Relaxed crystal structures

TiRuP4 (P2/m), relaxed in HSE06:
{"group": "P2/m", "cell": {"a": 5.315, "b": 2.819, "c": 6.13, "beta": 90.03}, "sites": [["Ru", "1a", 0, 0, 0], ["Ti", "1h", 0.5, 0.5, 0.5], ["P", "2m", 0.1429, 0, 0.3673], ["P", "2n", 0.6655, 0.5, 0.1114]]}

Ti4Ni4Zn2Ge5 (I-4), relaxed in HSE06:
{"group": "I-4", "cell": {"a": 8.972, "c": 5.656}, "sites": [["Zn", "2a", 0, 0, 0], ["Ni", "8g", 0.2049, 0.3982, 0.0069], ["Ge", "2c", 0, 0.5, 0.25], ["Ge", "8g", 0.2064, 0.9011, 0.2519], ["Zn", "2d", 0, 0.5, 0.75], ["Ti", "8g", 0.2096, 0.8955, 0.7389]]}

ScTi4Ni4CuGe5 (I-4), relaxed in HSE06:
{"group": "I-4", "cell": {"a": 8.963, "c": 5.668}, "sites": [["Cu", "2a", 0, 0, 0], ["Ni", "8g", 0.2056, 0.3973, 0.0082], ["Ge", "2c", 0, 0.5, 0.25], ["Ge", "8g", 0.1998, 0.9012, 0.2482], ["Sc", "2d", 0, 0.5, 0.75], ["Ti", "8g", 0.2051, 0.8973, 0.7433]]}

ScTi4Ni4CuGe5 (R3m), relaxed in HSE06:
{"group": "R3m", "cell": {"a": 3.999, "c": 49.29}, "sites": [["Cu", "3a", 0, 0, 0], ["Ni", "3a", 0, 0, 0.2017], ["Ni", "3a", 0, 0, 0.4048], ["Ni", "3a", 0, 0, 0.6001], ["Ni", "3a", 0, 0, 0.8031], ["Ge", "3a", 0, 0, 0.0548], ["Ge", "3a", 0, 0, 0.2507], ["Ge", "3a", 0, 0, 0.4536], ["Ge", "3a", 0, 0, 0.6491], ["Ge", "3a", 0, 0, 0.8521], ["Ti", "3a", 0, 0, 0.1524], ["Sc", "3a", 0, 0, 0.3538], ["Ti", "3a", 0, 0, 0.5511], ["Ti", "3a", 0, 0, 0.7536], ["Ti", "3a", 0, 0, 0.9498]]}

ScTi4Ni4CuSn5 (R3m), relaxed in HSE06:
{"group": "R3m", "cell": {"a": 4.199, "c": 51.671}, "sites": [["Cu", "3a", 0, 0, 0], ["Ni", "3a", 0, 0, 0.201], ["Ni", "3a", 0, 0, 0.404], ["Ni", "3a", 0, 0, 0.5995], ["Ni", "3a", 0, 0, 0.8023], ["Sn", "3a", 0, 0, 0.0539], ["Sn", "3a", 0, 0, 0.2502], ["Sn", "3a", 0, 0, 0.4529], ["Sn", "3a", 0, 0, 0.6486], ["Sn", "3a", 0, 0, 0.8515], ["Ti", "3a", 0, 0, 0.1518], ["Sc", "3a", 0, 0, 0.353], ["Ti", "3a", 0, 0, 0.5505], ["Ti", "3a", 0, 0, 0.7529], ["Ti", "3a", 0, 0, 0.9492]]}

ScTi4Ni4CuGe5 (Imm2), relaxed in HSE06:
{"group": "Imm2", "cell": {"a": 4.014, "b": 3.998, "c": 28.377}, "sites": [["Cu", "2a", 0, 0, 0], ["Ni", "2a", 0, 0, 0.1967], ["Ni", "2a", 0, 0, 0.3923], ["Ni", "2a", 0, 0, 0.5989], ["Ni", "2a", 0, 0, 0.7946], ["Ge", "2b", 0, 0.5, 0.0507], ["Ge", "2b", 0, 0.5, 0.2465], ["Ge", "2b", 0, 0.5, 0.4453], ["Ge", "2b", 0, 0.5, 0.6482], ["Ge", "2b", 0, 0.5, 0.8436], ["Ti", "2b", 0, 0.5, 0.1489], ["Ti", "2b", 0, 0.5, 0.3453], ["Ti", "2b", 0, 0.5, 0.5504], ["Ti", "2b", 0, 0.5, 0.7463], ["Sc", "2b", 0, 0.5, 0.9437]]}

MgTi4Ni4ZnGe5 (R3m), relaxed in HSE06:
{"group": "R3m", "cell": {"a": 3.995, "c": 50.082}, "sites": [["Zn", "3a", 0, 0, 0], ["Ni", "3a", 0, 0, 0.2013], ["Ni", "3a", 0, 0, 0.4067], ["Ni", "3a", 0, 0, 0.5985], ["Ni", "3a", 0, 0, 0.8036], ["Ge", "3a", 0, 0, 0.0569], ["Ge", "3a", 0, 0, 0.2495], ["Ge", "3a", 0, 0, 0.4544], ["Ge", "3a", 0, 0, 0.6467], ["Ge", "3a", 0, 0, 0.8519], ["Ti", "3a", 0, 0, 0.1528], ["Mg", "3a", 0, 0, 0.3582], ["Ti", "3a", 0, 0, 0.5504], ["Ti", "3a", 0, 0, 0.755], ["Ti", "3a", 0, 0, 0.948]]}

Ti5Ni4CuGaGe4 (R3m), relaxed in HSE06:
{"group": "R3m", "cell": {"a": 3.98, "c": 48.783}, "sites": [["Cu", "3a", 0, 0, 0], ["Ni", "3a", 0, 0, 0.1992], ["Ni", "3a", 0, 0, 0.4003], ["Ni", "3a", 0, 0, 0.5985], ["Ni", "3a", 0, 0, 0.7997], ["Ge", "3a", 0, 0, 0.0505], ["Ge", "3a", 0, 0, 0.2491], ["Ge", "3a", 0, 0, 0.4501], ["Ga", "3a", 0, 0, 0.6489], ["Ge", "3a", 0, 0, 0.8495], ["Ti", "3a", 0, 0, 0.1497], ["Ti", "3a", 0, 0, 0.3508], ["Ti", "3a", 0, 0, 0.5492], ["Ti", "3a", 0, 0, 0.7502], ["Ti", "3a", 0, 0, 0.9483]]}
